Relaxed surfaces of La2CuGa3 (P6/mmm)

Miller indices refer to the conventional cell with roughly a = 8.6 Å, c = 4.2 Å. A slab's termination, or an adsorbate's site, needn't be the most stable one. Unless it was free, the lattice is the bulk crystal's, which may come from another functional.

A (20-21) slab (8 Cu, 24 Ga and 16 La atoms), relaxed in r2SCAN with the first 24 atoms held:
48
Lattice="8.6774 0 0 4.3387 11.3956 0 0 0 25.0899" pbc="T T F"
Ga 4.339 1.541 10.645
Cu 8.677 1.526 10.662
Ga 6.488 7.217 10.67
Ga 10.867 7.217 10.67
La 2.169 3.962 11.133
La 6.508 3.962 11.133
La 4.339 9.66 11.133
La 8.677 9.66 11.133
Ga 2.149 0.708 11.595
Ga 6.528 0.708 11.595
Cu 4.339 6.398 11.603
Ga 8.677 6.383 11.621
Cu 8.677 4.746 13.487
Ga 4.339 4.761 13.469
Ga 6.488 10.437 13.495
Ga 10.867 10.437 13.495
La 4.339 1.484 13.957
La 8.677 1.484 13.957
La 6.508 7.182 13.957
La 10.847 7.182 13.957
Ga 2.149 3.928 14.419
Ga 6.528 3.928 14.419
Cu 4.339 9.618 14.428
Ga 8.677 9.603 14.445
Ga 8.677 9.966 7.931
Ga 2.205 4.199 8.068
Ga 6.472 4.199 8.068
La 8.677 6.475 8.24
La 4.339 6.531 8.334
Cu 4.339 9.747 8.274
La 2.21 0.814 8.374
La 6.467 0.814 8.374
Ga 8.677 3.162 8.707
Ga 6.564 8.945 8.743
Ga 10.791 8.945 8.743
Cu 4.339 3.266 8.841
Cu 8.677 7.878 16.249
Ga 2.225 2.199 16.347
Ga 6.452 2.199 16.347
Ga 4.339 7.983 16.383
La 6.549 10.331 16.716
La 10.806 10.331 16.716
Cu 8.677 1.398 16.816
La 8.677 4.613 16.755
La 4.339 4.669 16.85
Ga 6.544 6.945 17.022
Ga 10.811 6.945 17.022
Ga 4.339 1.178 17.159

A (0001) slab (6 Cu, 18 Ga and 12 La atoms), relaxed in r2SCAN with the first 12 atoms held:
36
Lattice="8.6774 0 0 -4.3387 7.5148 0 0 0 26.3484" pbc="T T F"
Ga 2.189 1.264 12.103
Ga 6.488 1.264 12.103
Ga 0 2.528 12.103
Cu 4.339 2.505 12.103
Cu 0 5.01 12.103
Ga 4.339 4.987 12.103
Ga -2.149 6.251 12.103
Ga 2.149 6.251 12.103
La 0 0 14.245
La 4.339 0 14.245
La -2.169 3.757 14.245
La 2.169 3.757 14.245
Ga 2.234 1.29 8.104
Ga 6.444 1.29 8.104
Cu 4.339 2.505 8.111
Ga 0 2.579 8.104
Ga 4.339 4.936 8.104
Cu 0 5.01 8.111
Ga -2.105 6.225 8.104
Ga 2.105 6.225 8.104
La 0 0 9.976
La 4.339 0 9.997
La -2.169 3.757 9.997
La 2.169 3.757 9.997
Ga 2.185 1.262 16.493
Ga 6.492 1.262 16.493
Ga 0 2.523 16.493
Cu 4.339 2.505 16.528
Cu 0 5.01 16.528
Ga 4.339 4.991 16.493
Ga -2.153 6.253 16.493
Ga 2.153 6.253 16.493
La 4.339 0 18.331
La -2.169 3.757 18.331
La 2.169 3.757 18.331
La 0 0 18.429

A (10-11) slab (8 Cu, 24 Ga and 16 La atoms), relaxed in r2SCAN with the first 16 atoms held:
48
Lattice="8.6774 0 0 4.3387 8.6498 0 0 0 29.8993" pbc="T T F"
La 4.339 4.242 12.776
La 8.677 4.242 12.776
Cu 4.339 7.479 13.396
Ga 8.677 7.499 13.385
Ga 6.488 6.401 14.011
Ga 10.867 6.401 14.011
La 2.169 0.978 14.637
La 6.508 0.978 14.637
Ga 2.189 4.205 15.263
Ga 6.488 4.205 15.263
Cu 4.339 3.126 15.877
Ga 8.677 3.107 15.888
La 4.339 6.363 16.497
La 8.677 6.363 16.497
Ga 4.339 0.97 17.106
Cu 8.677 0.95 17.118
Ga 2.246 0.645 8.58
Ga 6.431 0.645 8.58
La 8.677 2.623 8.917
La 4.339 2.748 8.898
Cu 8.677 8.07 8.991
Ga 4.339 8.083 9.097
Ga 8.677 5.704 9.792
Cu 4.339 5.703 9.969
Ga 6.503 4.504 10.387
Ga 10.851 4.504 10.387
La 6.554 7.53 11.089
La 10.801 7.53 11.089
Ga 2.212 2.088 11.216
Ga 6.465 2.088 11.216
Ga 8.677 1.015 11.984
Cu 4.339 1.058 11.99
Ga 6.487 8.559 17.828
Ga 10.868 8.559 17.828
La 2.182 3.115 18.242
La 6.496 3.115 18.242
Ga 6.472 6.329 19.006
Ga 10.882 6.329 19.006
Ga 8.677 5.313 19.682
Cu 4.339 5.318 19.782
La 4.339 8.452 20.22
La 8.677 8.491 20.284
Cu 8.677 3.023 20.724
Ga 4.339 2.994 20.783
Ga 2.112 1.789 21.116
Ga 6.565 1.789 21.116
La 6.525 4.866 21.766
La 10.83 4.866 21.766

A (11-21) slab (8 Cu, 24 Ga and 16 La atoms), relaxed in r2SCAN with the first 24 atoms held:
48
Lattice="9.677 0 0 -1.9945 9.4692 0 0 0 26.3225" pbc="T T F"
Ga 2.844 1.499 10.896
Ga 0.881 3.092 10.896
La 3.792 4.674 10.882
Ga 6.703 6.256 10.868
Ga 4.74 7.848 10.868
La 7.633 9.408 10.882
La 5.737 1.108 12.406
Cu 8.63 2.686 12.406
Ga 6.703 4.25 12.406
La -0.099 5.842 12.406
Ga 2.777 7.435 12.406
Cu 0.849 8.999 12.406
Ga 8.63 0.716 13.916
La 1.847 2.276 13.93
Ga 4.74 3.836 13.944
Ga 2.777 5.429 13.944
La 5.688 7.011 13.93
Ga -1.078 8.593 13.916
Ga 6.667 0.303 15.454
Cu 4.74 1.866 15.454
La 7.633 3.445 15.454
Cu 0.849 5.023 15.454
Ga -1.078 6.587 15.454
La 1.797 8.179 15.454
La 1.917 2.363 7.883
Ga 4.886 4.043 7.934
Ga 2.949 5.614 7.934
La 5.753 7.091 7.937
Ga 8.743 0.806 8.023
Ga -1.013 8.721 8.023
Ga 4.839 1.921 9.325
La 7.653 3.51 9.279
Ga 0.882 5.131 9.325
La 1.857 8.212 9.279
Cu 6.729 0.375 9.391
Cu -1.02 6.662 9.391
La 3.718 4.583 16.887
Ga 6.556 6.167 16.946
Ga 4.684 7.686 16.946
Ga 2.771 1.404 17.001
Ga 0.803 3 17.001
La 7.575 9.337 17.042
Cu 6.658 4.034 18.106
Cu 2.575 7.346 18.106
La 5.594 0.837 18.322
La -0.334 5.646 18.322
Ga 8.32 2.306 18.373
Ga 0.542 8.617 18.373
